Relaxed point defects in AsBrBe2 (I-42d)

Each is one defect in a periodic cell, named by the atoms that it adds and removes. Nearby atoms may have rearranged, and its site needn't be the most stable one. Unless it was free, the lattice is the bulk crystal's, which may come from another functional.

Ge in place of one As atom (As11Be24Br12Ge, charge +1), relaxed in r2SCAN+rVV10:
48
Lattice="2.6372 -7.9115 -5.3177 2.6372 7.9115 -5.3177 7.9115 -2.6372 5.3177" pbc="T T T"
As 5.161 2.251 -8.336
As 5.245 -2.641 -7.958
Be 3.874 -3.67 -6.669
Be 3.974 1.379 -6.66
Be 6.506 -1.598 -6.564
Br 10.436 0.022 -5.402
As 7.793 2.625 -5.391
As 2.727 2.65 -5.387
Br 5.38 -5.235 -5.346
As 7.93 -2.645 -5.344
Br 5.224 -0.066 -5.295
Ge 12.965 -2.271 -5.001
Be 4.276 -6.704 -4.085
Be 6.842 -3.93 -3.992
Be 8.929 -1.334 -3.98
Be 6.759 1.278 -4.035
Be 3.713 4.033 -4.024
Be 12.001 -3.917 -3.846
Be 3.56 -1.451 -3.815
Br 10.538 2.525 -2.756
Br 5.152 -2.771 -2.701
As 7.866 -0.002 -2.675
Br 5.31 2.657 -2.685
Br 5.375 -7.951 -2.617
As 7.883 -5.253 -2.648
Br 10.439 -2.695 -2.563
As 2.57 0.05 -2.578
Be 4.159 -4.627 -1.84
Be 9.347 1.044 -1.489
Be 9.242 -9.293 -1.394
Be 4.098 1.106 -1.432
Be 6.576 -6.356 -1.328
Be 9.159 -4.187 -1.277
Be 6.675 4.194 -1.3
Be 6.723 -1.022 -1.178
Be 1.774 -0.463 -0.647
As 10.48 -5.303 0.03
Br 7.891 -2.631 0.009
As 5.289 0.022 0.016
Br 7.943 2.684 0.015
Br 2.551 -2.452 0.077
Be 9.322 -6.675 1.231
Be 6.34 -4.006 1.266
Be 4.253 -1.39 1.312
Be 6.366 1.401 1.308
Be 9.533 -1.214 1.359
Br 7.92 0.066 2.62
As 5.372 -2.667 2.667

Ge in place of one As atom (As11Be24Br12Ge, charge +3), relaxed in r2SCAN+rVV10:
48
Lattice="2.6372 -7.9115 -5.3177 2.6372 7.9115 -5.3177 7.9115 -2.6372 5.3177" pbc="T T T"
Ge 5.402 -0.031 -9.91
As 5.346 -2.153 -8.368
As 5.314 2.341 -8.162
Be 3.665 -3.238 -7.182
Be 6.502 -1.414 -6.597
Be 3.976 1.494 -6.64
Be 11.493 -2.016 -5.984
As 2.713 -2.598 -5.372
As 7.797 -2.639 -5.389
Br 5.351 -5.318 -5.306
Br 10.596 -0.087 -5.272
Br 5.225 0.03 -5.334
As 7.935 2.649 -5.281
Be 3.739 4.12 -4.25
Be 6.808 -3.974 -3.987
Be 11.41 -3.897 -3.978
Be 3.713 -1.286 -3.97
Be 8.773 -1.3 -4.002
Be 6.755 1.42 -3.952
Be 4.382 -6.582 -3.855
Br 5.24 -2.699 -2.679
As 7.782 0.038 -2.663
Br 5.165 2.734 -2.71
As 7.936 -5.248 -2.645
Br 10.317 -2.587 -2.583
As 2.594 0.072 -2.632
Br 5.512 -7.915 -2.488
As 8.06 5.212 -2.509
Be 1.626 -1.557 -1.713
Be 4.079 -4.346 -1.489
Be 9.276 0.975 -1.449
Be 6.456 4.188 -1.427
Be 6.648 -6.278 -1.288
Be 6.592 -1.125 -1.277
Be 9.111 -4.172 -1.207
Be 3.921 1.052 -1.215
Br 2.671 -2.757 -0.227
As 10.567 0.006 -0.051
Br 7.782 2.665 -0.055
Br 7.887 -2.613 0.049
As 5.314 -0.01 0.032
Be 9.665 -6.842 1.036
Be 6.412 -3.94 1.34
Be 9.449 -1.242 1.316
Be 6.398 1.311 1.379
Be 4.573 -1.1 1.676
Br 7.976 -5.367 2.606
Br 8.055 0.192 2.609

Ge in place of one As atom (As11Be24Br12Ge, atomic moments summing to 0.6 μB), relaxed in r2SCAN+rVV10:
48
Lattice="2.6372 -7.9115 -5.3177 2.6372 7.9115 -5.3177 7.9115 -2.6372 5.3177" pbc="T T T"
As 5.348 -2.618 -7.99
As 5.271 2.641 -7.974
Be 3.938 -3.627 -6.691
Be 3.908 1.542 -6.683
Be 6.627 -1.5 -6.638
Br 5.298 -5.188 -5.303
As 7.938 -2.601 -5.317
Br 5.253 0.012 -5.3
As 2.64 2.622 -5.293
Br 5.283 5.238 -5.326
Be 6.846 -3.948 -4.034
Be 6.824 1.305 -4.012
Be 3.814 -6.565 -3.928
Be 9.009 -1.367 -3.895
Be 3.668 -1.32 -3.905
Be 3.763 3.879 -3.93
As 7.92 -5.213 -2.654
As 7.896 0.005 -2.658
Br 5.275 2.608 -2.655
Br 10.538 2.582 -2.683
Br 5.319 -7.881 -2.634
Br 5.24 -2.602 -2.64
Br 10.521 -2.587 -2.626
As 2.519 0.01 -2.567
Be 9.231 -9.387 -1.421
Be 9.263 -4.107 -1.358
Be 6.637 -6.334 -1.312
Be 3.958 -4.192 -1.334
Be 1.262 -1.335 -1.324
Be 6.559 -1.052 -1.33
Be 3.889 1.111 -1.282
Be 9.214 1.054 -1.312
Be 6.615 4.24 -1.332
Ge 0.117 0.181 -0.109
Br 7.966 2.667 -0.051
Br 7.929 -7.892 -0.029
As 5.282 -5.272 -0.005
As 10.541 -5.225 -0.002
Br 7.882 -2.607 0.01
As 5.26 0.052 0
Be 9.865 3.679 0.928
Be 9.485 -6.635 1.265
Be 6.345 -3.921 1.299
Be 4.183 -1.276 1.324
Be 9.415 -1.322 1.336
Be 6.348 1.357 1.348
As 5.263 -2.61 2.624
Br 7.896 0.099 2.608

Ge in place of one As atom (As11Be24Br12Ge, charge +2, atomic moments summing to 0.6 μB), loosely relaxed in r2SCAN+rVV10:
48
Lattice="2.6372 -7.9115 -5.3177 2.6372 7.9115 -5.3177 7.9115 -2.6372 5.3177" pbc="T T T"
Ge 5.496 -0.32 -10.213
As 5.36 -2.215 -8.38
Be 3.677 -3.259 -7.201
Be 6.522 -1.397 -6.646
Be 4.022 1.572 -6.642
Be 11.478 -2.109 -5.977
As 2.724 -2.589 -5.396
As 7.785 -2.643 -5.401
Br 5.31 -5.353 -5.294
Br 10.635 -0.112 -5.265
Br 5.247 0.04 -5.341
Be 3.779 4.066 -4.208
Be 11.477 -3.871 -4.07
Be 6.784 -3.99 -4.007
Be 3.705 -1.293 -3.962
Be 8.813 -1.3 -4.033
Be 6.784 1.398 -3.963
Be 4.129 -6.597 -3.881
As 2.719 -5.389 -2.739
As 7.939 -5.237 -2.656
Br 5.268 -2.655 -2.67
As 7.819 0.022 -2.668
Br 5.178 2.7 -2.708
Br 10.383 -2.582 -2.644
As 2.58 0.024 -2.616
Br 5.462 -7.891 -2.526
As 8.035 5.217 -2.534
Be 9.311 0.997 -1.472
Be 4.056 -4.239 -1.396
Be 1.441 -1.344 -1.383
Be 6.451 4.18 -1.434
Be 6.631 -6.274 -1.318
Be 6.595 -1.125 -1.296
Be 9.142 -4.147 -1.242
Be 3.882 1.031 -1.2
Br 2.723 -2.742 -0.126
Br 7.762 2.646 -0.064
As 5.321 -5.258 0.044
Br 7.901 -2.616 0.039
As 5.313 -0.013 0.026
As 10.564 0.004 -0.045
Be 9.657 -6.759 1.122
Be 9.475 -1.251 1.342
Be 6.442 -3.986 1.388
Be 6.387 1.311 1.368
Be 4.493 -1.14 1.62
Br 7.984 -5.343 2.647
Br 8.04 0.175 2.604

Ge in place of one As atom (As31Be64Br32Ge, charge -1), relaxed in r2SCAN+rVV10:
128
Lattice="10.5487 10.5487 0 -10.5487 10.5487 0 0 10.5487 10.6353" pbc="T T T"
As -5.273 5.28 0.001
As 5.275 5.28 -0.001
Br -7.88 7.889 0.008
Br -2.635 7.909 0.001
Br 2.642 7.911 -0.001
As -5.284 10.549 0.007
As 0.001 10.554 0
As 5.288 10.56 0.003
Br -2.637 13.186 0
Br 2.641 13.188 -0.001
Br 7.886 13.213 0.005
Be -1.086 3.932 1.307
Be -4.194 6.586 1.343
Be 1.086 6.58 1.338
Be -6.376 9.227 1.339
Be -1.088 9.228 1.324
Be 4.206 9.237 1.33
Be -9.564 11.884 1.34
Be -4.201 11.869 1.333
Be 1.09 11.874 1.327
Be 6.38 11.879 1.333
Be -6.364 14.477 1.286
Be -1.083 14.524 1.336
Be 4.197 14.515 1.34
Be -4.183 17.178 1.284
Be 1.086 17.171 1.309
Be -0.975 19.789 1.352
Br 2.637 5.278 2.659
As -5.274 7.916 2.661
As 0 7.914 2.656
Br -2.638 10.547 2.656
Br 2.638 10.55 2.655
As -5.283 13.193 2.659
As 0.003 13.195 2.656
As 5.278 13.19 2.66
As 10.537 13.225 2.698
Br -2.636 15.823 2.658
Br 2.645 15.818 2.658
Br 7.904 15.826 2.658
As 0.017 18.435 2.699
As -5.262 18.467 2.658
Br -2.655 21.105 2.701
Br 2.659 21.088 2.705
Be -1.326 6.821 3.977
Be -3.963 8.996 3.992
Be 1.315 8.999 3.992
Be -6.618 12.084 3.968
Be -1.312 12.105 3.992
Be 3.966 12.106 3.991
Be -9.237 14.292 4.016
Be -3.953 14.275 3.978
Be 1.329 14.281 3.978
Be 6.592 14.274 3.991
Be -6.593 17.382 3.978
Be -1.309 17.364 4.015
Be 3.959 17.375 3.992
Be 1.353 19.544 3.986
Be -3.928 19.57 3.969
Be -1.348 22.655 3.982
Br 0 5.281 5.324
As -2.642 7.908 5.306
As 2.639 7.914 5.315
Br -5.279 10.545 5.311
Br 0.002 10.549 5.309
Br 5.284 10.55 5.311
As -7.906 13.194 5.322
As -2.638 13.196 5.313
As 2.643 13.196 5.307
As 7.905 13.196 5.329
Br -5.271 15.825 5.318
Br 0.005 15.816 5.325
Br 5.276 15.821 5.317
As -2.64 18.465 5.322
As 2.648 18.458 5.332
Br 0.004 21.097 5.328
Be -3.737 11.862 6.618
Be 3.724 14.506 6.647
Be 1.555 17.133 6.644
Be 6.826 17.141 6.642
Be -6.812 19.792 6.623
Be -1.551 19.787 6.645
Be 1.554 22.414 6.642
Be -1.555 25.064 6.645
Be -1.553 9.2 6.656
Be 1.555 11.898 6.653
Be -6.826 14.507 6.659
Be -1.529 14.48 6.669
Be -3.72 17.146 6.657
Be -9.019 17.174 6.668
Be 3.734 19.769 6.662
Be -3.73 22.426 6.656
Br -0.011 7.89 7.932
As -2.668 10.541 7.937
As 2.669 10.568 7.942
Br 0.006 13.205 7.935
Br 5.278 13.193 7.978
As -7.911 15.841 7.977
As -2.636 15.818 7.977
As 2.637 15.824 7.975
As 7.912 15.829 7.974
Br -5.273 18.461 7.979
Br 0.002 18.459 7.979
Br 5.27 18.451 7.976
As -2.64 21.104 7.98
As 2.642 21.101 7.979
Br -0.001 23.735 7.979
Br 5.272 23.735 7.977
Be -1.322 11.538 9.288
Be -3.923 14.736 9.349
Be 1.329 14.722 9.304
Be -6.619 16.917 9.345
Be -1.313 16.895 9.304
Be 3.965 16.903 9.293
Be -3.97 20.017 9.301
Be 1.325 20.012 9.31
Be 6.626 20.013 9.331
Be -9.207 20.113 9.312
Be -6.615 22.187 9.327
Be -1.322 22.189 9.31
Be 3.973 22.184 9.298
Be -3.965 25.297 9.293
Be 1.317 25.306 9.305
Be -1.328 27.48 9.299
Ge 0.001 10.559 10.634
Br 2.666 13.216 10.63
As 0.007 15.817 10.632
Br 7.887 18.432 10.623
As -0.006 26.39 10.63
